Relaxed structures: I4/mmm Pr2O2Te(103) on F-43m ZnTe(110)

3 cells of Pr2O2Te(103) on 4 of ZnTe(110), with [3-3-1] along [1-1-1]; the film is strained by −0.5% and −3.5% in the plane and +2.0% along its normal. The learned potential PET-MAD placed the film on the substrate, for up to three pairs of terminations. DFT then relaxed up to 6 Å on each side of the interface, with the rest of the substrate held and the rest of the film rigid, and the same atoms of each slab alone.

The interface (42 O, 42 Pr, 57 Te and 36 Zn atoms), relaxed in r2SCAN+rVV10:
177
Lattice="8.606 6.0853 0 -8.606 6.0853 0 0 0 53.76" pbc="T T F"
Te -2.155 4.4 7.225
Te 2.148 4.4 7.225
Te -2.155 10.485 7.225
Te 2.148 10.485 7.225
Zn -4.308 5.62 7.953
Zn -0.005 5.62 7.953
Zn 4.298 5.62 7.953
Zn -0.005 11.705 7.953
Zn -2.153 3.059 9.486
Zn 2.15 3.059 9.486
Zn -2.153 9.144 9.486
Zn 2.15 9.144 9.486
Te -0.003 1.528 9.59
Te -4.306 7.613 9.59
Te -0.003 7.614 9.59
Te 4.3 7.614 9.59
Te -2.151 4.547 11.694
Te 2.152 4.547 11.694
Zn -4.302 6.075 11.737
Zn 0.001 6.075 11.737
Zn 4.304 6.075 11.737
Te -2.151 10.633 11.694
Te 2.152 10.633 11.694
Zn 0.001 12.16 11.737
Te 0 1.521 13.86
Zn -2.151 3.043 13.86
Zn 2.151 3.043 13.86
Te -4.303 7.607 13.86
Te 0 7.607 13.86
Te 4.303 7.607 13.86
Zn -2.152 9.128 13.86
Zn 2.151 9.128 13.86
Zn 0 0 16.011
Te -6.454 4.564 16.011
Te -2.151 4.564 16.011
Te 2.152 4.564 16.011
Te 6.454 4.564 16.011
Zn -4.303 6.085 16.011
Zn 0 6.085 16.011
Zn 4.303 6.085 16.011
Te 0 1.521 18.163
Zn -2.151 3.043 18.163
Zn 2.151 3.043 18.163
Te -4.303 7.607 18.163
Te 0 7.607 18.163
Te 4.303 7.607 18.163
Zn -2.152 9.128 18.163
Zn 2.151 9.128 18.163
Te -6.456 4.649 20.211
Te 2.156 4.549 20.317
Te -2.163 4.573 20.305
Te 6.448 4.597 20.268
Zn -0.003 6.04 20.283
Zn 4.307 6.093 20.321
Zn -0.019 0.073 20.407
Zn -4.299 6.141 20.374
Zn 2.218 9.017 22.135
Te -0.042 7.716 22.304
Zn -2.274 9.098 22.324
Te 4.418 7.637 22.449
Zn -2.069 3.127 22.494
Zn 2.083 3.06 22.494
Te -4.4 7.577 22.612
Te -0.015 1.474 22.691
Te 2.186 10.328 24.337
Te 2.113 4.784 24.476
Te -1.971 4.821 24.568
Zn 0.175 6.569 24.602
Te -2.285 10.454 24.568
Zn 0.019 11.716 24.629
Zn -4.368 5.754 24.657
Zn 4.287 6.167 24.651
O 0.221 7.417 26.407
O 0.251 11.708 26.65
O 0.306 3.352 26.983
Te 4.018 7.47 27.038
Pr 1.129 9.485 27.244
Pr -1.989 7.491 27.445
Pr -1.927 3.423 27.523
Pr 1.179 5.37 27.492
Te -4.723 5.537 27.604
Pr 6.628 5.471 27.564
Pr 1.159 1.425 27.706
Te 3.906 3.42 27.848
O -0.988 9.495 28.19
O -1.049 5.506 28.25
O -1.084 1.383 28.366
O -2.418 3.454 29.826
O -2.358 7.503 29.776
O 6.229 5.452 29.863
Te 1.314 7.514 30.299
Pr -4.633 3.474 30.564
Pr 3.991 5.428 30.565
Te -7.38 5.479 30.573
Pr -1.507 5.478 30.576
Pr -4.602 7.52 30.554
Pr -1.482 9.508 30.567
Pr -1.531 1.423 30.663
Te 1.191 3.457 30.675
O 4.837 7.507 31.334
O -3.72 5.48 31.361
O -3.682 9.518 31.397
O 3.508 5.481 32.871
O -5.098 7.51 32.871
O 3.508 9.538 32.871
Pr 1.272 1.453 33.593
Te -1.469 3.454 33.622
Pr 1.272 5.51 33.593
Te 7.137 5.483 33.622
Te -1.469 7.511 33.622
Pr 1.272 9.567 33.593
Pr 4.401 3.428 33.665
Pr -4.205 5.457 33.665
Pr 4.401 7.485 33.665
O 2.16 3.461 34.387
O -6.446 5.49 34.387
O 2.16 7.518 34.387
O 0.806 1.424 35.898
O 0.806 5.481 35.898
O 0.806 9.538 35.898
Pr -1.43 1.453 36.621
Te -4.171 3.454 36.65
Pr -1.43 5.51 36.621
Te 4.435 5.483 36.65
Te -4.171 7.511 36.65
Pr -1.43 9.567 36.621
Pr 1.699 3.428 36.692
Pr -6.907 5.457 36.692
Pr 1.699 7.485 36.692
O -0.542 3.461 37.415
O -0.542 7.518 37.415
O -0.542 11.575 37.415
O -1.895 1.424 38.925
O -1.895 5.481 38.925
O -1.895 9.538 38.925
Pr 4.474 3.482 39.648
Pr -4.131 5.51 39.648
Pr 4.474 7.538 39.648
Te 1.733 1.426 39.677
Pr -1.003 3.428 39.72
Te 1.734 5.483 39.677
Pr 7.603 5.457 39.72
Pr -1.003 7.485 39.72
Te 1.734 9.539 39.677
O -3.244 3.461 40.442
O 5.362 5.49 40.442
O -3.244 7.518 40.442
O 4.024 3.465 41.967
O -4.582 5.494 41.967
O 4.024 7.522 41.967
Pr 1.792 3.464 42.645
Pr -6.814 5.493 42.645
Pr 1.792 7.521 42.645
Te -0.945 1.434 42.762
Pr -3.672 3.466 42.8
Te -0.945 5.491 42.762
Pr 4.934 5.494 42.8
Pr -3.672 7.523 42.8
Te -0.945 9.548 42.762
O 2.667 5.494 43.475
O -5.939 7.522 43.475
O 2.667 9.551 43.475
O 1.36 3.463 45.005
O -7.246 5.492 45.005
O 1.36 7.52 45.005
Pr -0.826 3.466 45.803
Te -3.631 5.491 45.783
Pr 2.284 5.493 45.76
Pr -6.322 7.521 45.76
Pr -0.826 7.523 45.803
Te 4.975 7.519 45.783
Te -3.631 9.548 45.783
Pr 2.284 9.55 45.76
Pr -0.826 11.58 45.803
O 0.06 1.437 46.522
O 0.06 5.494 46.522
O 0.06 9.55 46.522

The strained slab of I4/mmm Pr2O2Te(103) alone (42 O, 42 Pr and 21 Te atoms), relaxed in r2SCAN+rVV10:
105
Lattice="8.606 6.0853 0 -8.606 6.0853 0 0 0 33.6" pbc="T T F"
O 0.283 3.463 6.926
O 0.283 7.52 6.926
O 0.283 11.577 6.926
Pr 1.163 1.435 7.673
Pr -1.922 3.463 7.748
Te 3.982 3.463 7.718
Te -4.624 5.492 7.718
Pr 1.163 5.492 7.673
Pr 6.684 5.491 7.748
Pr -1.922 7.52 7.748
Te 3.982 7.52 7.718
Pr 1.163 9.549 7.673
O -1.013 1.435 8.481
O -1.013 5.491 8.481
O -1.013 9.548 8.481
O -2.324 3.463 10.014
O 6.282 5.491 10.014
O -2.324 7.519 10.014
Pr -4.586 3.462 10.685
Te 1.272 3.463 10.697
Te -7.333 5.491 10.697
Pr 4.02 5.49 10.685
Pr -4.586 7.518 10.685
Te 1.273 7.52 10.697
Pr -1.465 1.434 10.814
Pr -1.465 5.491 10.814
Pr -1.465 9.548 10.814
O -3.694 5.491 11.512
O 4.912 7.519 11.512
O -3.694 9.548 11.512
O 3.55 5.497 13.016
O -5.056 7.525 13.016
O 3.55 9.554 13.016
Pr 1.314 1.468 13.738
Pr 1.314 5.525 13.738
Pr 1.314 9.582 13.738
Pr 4.443 3.444 13.81
Te -1.427 3.47 13.767
Pr -4.163 5.472 13.81
Te 7.179 5.498 13.767
Te -1.427 7.526 13.767
Pr 4.443 7.501 13.81
O 2.202 3.477 14.532
O -6.404 5.505 14.532
O 2.202 7.534 14.532
O 0.849 1.44 16.043
O 0.848 5.497 16.043
O 0.848 9.554 16.043
Pr -1.388 1.468 16.766
Pr 1.741 3.444 16.837
Te -4.129 3.47 16.795
Pr -6.865 5.472 16.837
Pr -1.388 5.525 16.766
Te 4.477 5.498 16.795
Te -4.129 7.526 16.795
Pr 1.741 7.501 16.837
Pr -1.388 9.582 16.766
O -0.5 3.477 17.559
O -0.5 7.534 17.559
O -0.5 11.591 17.559
O -1.853 1.44 19.07
O -1.853 5.497 19.07
O -1.853 9.554 19.07
Te 1.776 1.441 19.822
Pr 4.517 3.497 19.793
Pr -4.089 5.525 19.793
Te 1.776 5.498 19.822
Pr 4.517 7.554 19.793
Te 1.776 9.555 19.822
Pr -0.961 3.444 19.865
Pr 7.645 5.472 19.865
Pr -0.961 7.501 19.865
O -3.202 3.477 20.587
O 5.404 5.505 20.587
O -3.202 7.534 20.587
O 4.066 3.481 22.112
O -4.54 5.509 22.112
O 4.066 7.538 22.112
Pr 1.834 3.48 22.79
Pr -6.772 5.508 22.79
Pr 1.834 7.537 22.79
Te -0.903 1.449 22.907
Pr -3.63 3.481 22.944
Te -0.903 5.506 22.907
Pr 4.976 5.51 22.944
Pr -3.63 7.538 22.944
Te -0.903 9.563 22.907
O 2.709 5.509 23.62
O -5.897 7.538 23.62
O 2.709 9.566 23.62
O 1.402 3.479 25.15
O -7.204 5.507 25.15
O 1.402 7.536 25.15
Pr -0.784 3.482 25.948
Te -3.589 5.506 25.928
Pr 2.326 5.508 25.905
Pr -6.279 7.537 25.905
Pr -0.784 7.539 25.948
Te 5.017 7.535 25.928
Te -3.589 9.563 25.928
Pr 2.326 9.565 25.905
Pr -0.784 11.596 25.948
O 0.102 1.452 26.667
O 0.102 5.509 26.667
O 0.102 9.566 26.667
